Relaxed structures: Ca0.5Pb0.5TiO3/NaSbO3 on Sr0.5Ca0.5GeO3(001)

Each layer is strained to the substrate's lattice, and an alloy is one ordered cell. In a superlattice, the layers' middles were held while the interfaces relaxed.

Bulk Ca0.5Pb0.5TiO3, strained in its (001) plane, started from a⁻a⁻c⁺ tilts (Ca0.5Pb0.5TiO3), relaxed in r2SCAN:
{"group": "Cmcm", "cell": {"a": 7.531, "b": 7.531, "c": 8.005}, "sites": [["Ca", "4c", 0, 0.0109, 0.25], ["O", "8e", 0.21, 0.5, 0], ["O", "8f", 0, 0.2006, 0.5256], ["O", "8g", 0.221, 0.2444, 0.25], ["Pb", "4c", 0, 0.4942, 0.75], ["Ti", "8d", 0.25, 0.25, 0]]}

Bulk Ca0.5Pb0.5TiO3, strained in its (001) plane, started from a⁻a⁻c⁻ tilts (Ca0.5Pb0.5TiO3), relaxed in r2SCAN:
{"group": "P2/c", "cell": {"a": 5.325, "b": 5.325, "c": 8.021, "beta": 90.0}, "sites": [["Ca", "2e", 0, 0.4999, 0.25], ["O", "2e", 0, 0.0003, 0.25], ["O", "2f", 0.5, 0.4998, 0.25], ["O", "4g", 0.195, 0.305, 0.5001], ["O", "4g", 0.2949, 0.2051, 0.9999], ["Pb", "2f", 0.5, 0, 0.25], ["Ti", "2a", 0, 0, 0], ["Ti", "2b", 0.5, 0.5, 0]]}

Bulk NaSbO3, strained in its (001) plane, started from a⁻a⁻c⁺ tilts (NaSbO3), relaxed in r2SCAN:
{"group": "Pnma", "cell": {"a": 5.325, "b": 7.742, "c": 5.325}, "sites": [["Na", "4c", 0.0396, 0.75, 0.4943], ["O", "4c", 0.0234, 0.25, 0.0838], ["O", "8d", 0.1958, 0.0435, 0.6943], ["Sb", "4a", 0, 0, 0]]}

Bulk NaSbO3, strained in its (001) plane, started from a⁻a⁻c⁻ tilts (NaSbO3), relaxed in r2SCAN:
{"group": "C2/c", "cell": {"a": 9.454, "b": 5.325, "c": 5.325, "beta": 124.12}, "sites": [["Na", "4e", 0, 0.2424, 0.75], ["O", "4e", 0, 0.1848, 0.25], ["O", "8f", 0.2188, 0.4409, 0.7781], ["Sb", "4d", 0.25, 0.25, 0.5]]}

A superlattice of the two layers (5 Ca, 13 Na, 72 O, 6 Pb, 13 Sb and 11 Ti atoms), relaxed in r2SCAN:
120
Lattice="5.325 0 0 0 5.325 0 0 0.0005 47.2215" pbc="T T T"
O 4.239 3.788 0.158
O 3.705 1.058 0.28
Pb 0.003 2.644 2.042
O 2.513 2.717 1.993
O 0.184 0.013 2.052
Ca 2.629 5.283 2.091
O 4.212 1.542 3.977
O 3.729 4.254 3.974
Ti 0.019 5.317 3.967
O 1.639 1.039 4.097
Ti 2.658 2.654 4.075
O 1.109 3.747 4.079
Pb 5.319 2.649 6.029
O 2.698 2.681 6.02
Ca 2.69 5.303 6.033
O 5.286 5.321 6.039
Ti 0 0 8.021
O 3.701 1.039 8.02
O 1.092 1.571 8.022
Ti 2.663 2.663 8.021
O 4.233 3.755 8.021
O 1.624 4.287 8.022
Ca 2.663 0 10.027
O 5.324 0 10.027
Pb 0 2.663 10.027
O 2.663 2.663 10.027
Ti 0 0 12.032
O 1.624 1.039 12.031
O 4.233 1.571 12.033
Ti 2.663 2.663 12.032
O 1.092 3.755 12.031
O 3.701 4.287 12.033
O 0.001 0 14.037
Ca 2.662 0 14.037
Pb 0 2.663 14.037
O 2.662 2.663 14.037
Ti 0.002 0.002 16.025
O 3.704 1.041 16.044
O 1.09 1.574 16.003
Ti 2.658 2.661 16.024
O 4.226 3.763 16.043
O 1.625 4.288 16.015
O 0.074 0.016 18.015
Ca 2.622 0.002 18.023
O 2.615 2.638 18.016
Pb 0.001 2.669 18.015
O 4.209 1.555 19.935
O 3.768 4.23 19.879
O 1.545 1.127 20.028
Ti 2.646 2.635 19.994
Ti 5.283 5.312 19.994
O 1.163 3.837 20.054
Na 2.664 5.317 21.806
Pb 5.304 2.659 21.87
O 5.086 0.015 22.056
O 2.839 2.587 22.051
O 1.682 4.328 23.728
O 1.013 1.648 23.89
Sb 2.662 2.657 24.028
Sb 0.017 5.308 24.025
O 3.71 1.038 24.314
O 4.318 3.676 24.286
Na 2.682 5.139 25.942
O 0.42 0.071 25.964
Na 5.316 2.452 25.965
O 2.263 2.811 25.963
O 3.7 1.035 27.548
O 4.305 3.69 27.571
Sb 2.672 2.662 27.89
Sb 0.001 5.317 27.89
O 1.041 1.615 28.204
O 1.63 4.276 28.235
Na 2.634 0.214 29.814
O 3.117 2.528 29.815
Na 0.035 2.873 29.805
O 4.873 5.202 29.814
O 1.035 1.62 31.4
O 1.628 4.283 31.4
Sb 0 0.001 31.737
Sb 2.663 2.663 31.737
O 3.697 1.043 32.074
O 4.29 3.706 32.074
O 0.446 0.125 33.672
Na 5.295 2.452 33.672
O 2.216 2.788 33.672
Na 2.693 5.114 33.672
O 3.697 1.043 35.271
O 4.29 3.706 35.271
Sb 0 0.001 35.608
Sb 2.663 2.663 35.608
O 1.035 1.62 35.945
O 1.628 4.283 35.945
Na 2.632 0.212 37.543
O 3.109 2.538 37.543
Na 0.03 2.874 37.543
O 4.879 5.201 37.543
O 1.036 1.623 39.135
O 1.625 4.286 39.131
Sb 0 0.005 39.47
Sb 2.662 2.668 39.47
O 3.699 1.051 39.813
O 4.288 3.713 39.813
O 0.45 0.128 41.399
Na 5.288 2.461 41.411
O 2.211 2.804 41.397
Na 2.695 5.121 41.404
O 3.691 1.051 43.002
O 4.287 3.714 43.023
Sb 0.004 0.013 43.325
Sb 2.65 2.67 43.325
O 1.01 1.656 43.642
O 1.638 4.308 43.674
O 3.044 2.551 45.261
Na 0.009 2.848 45.318
O 4.986 5.274 45.268
Na 2.651 0.15 45.36
O 1.042 1.614 47.032
Ti 5.295 0.028 47.107
O 1.592 4.303 47.118
Sb 2.663 2.678 47.194
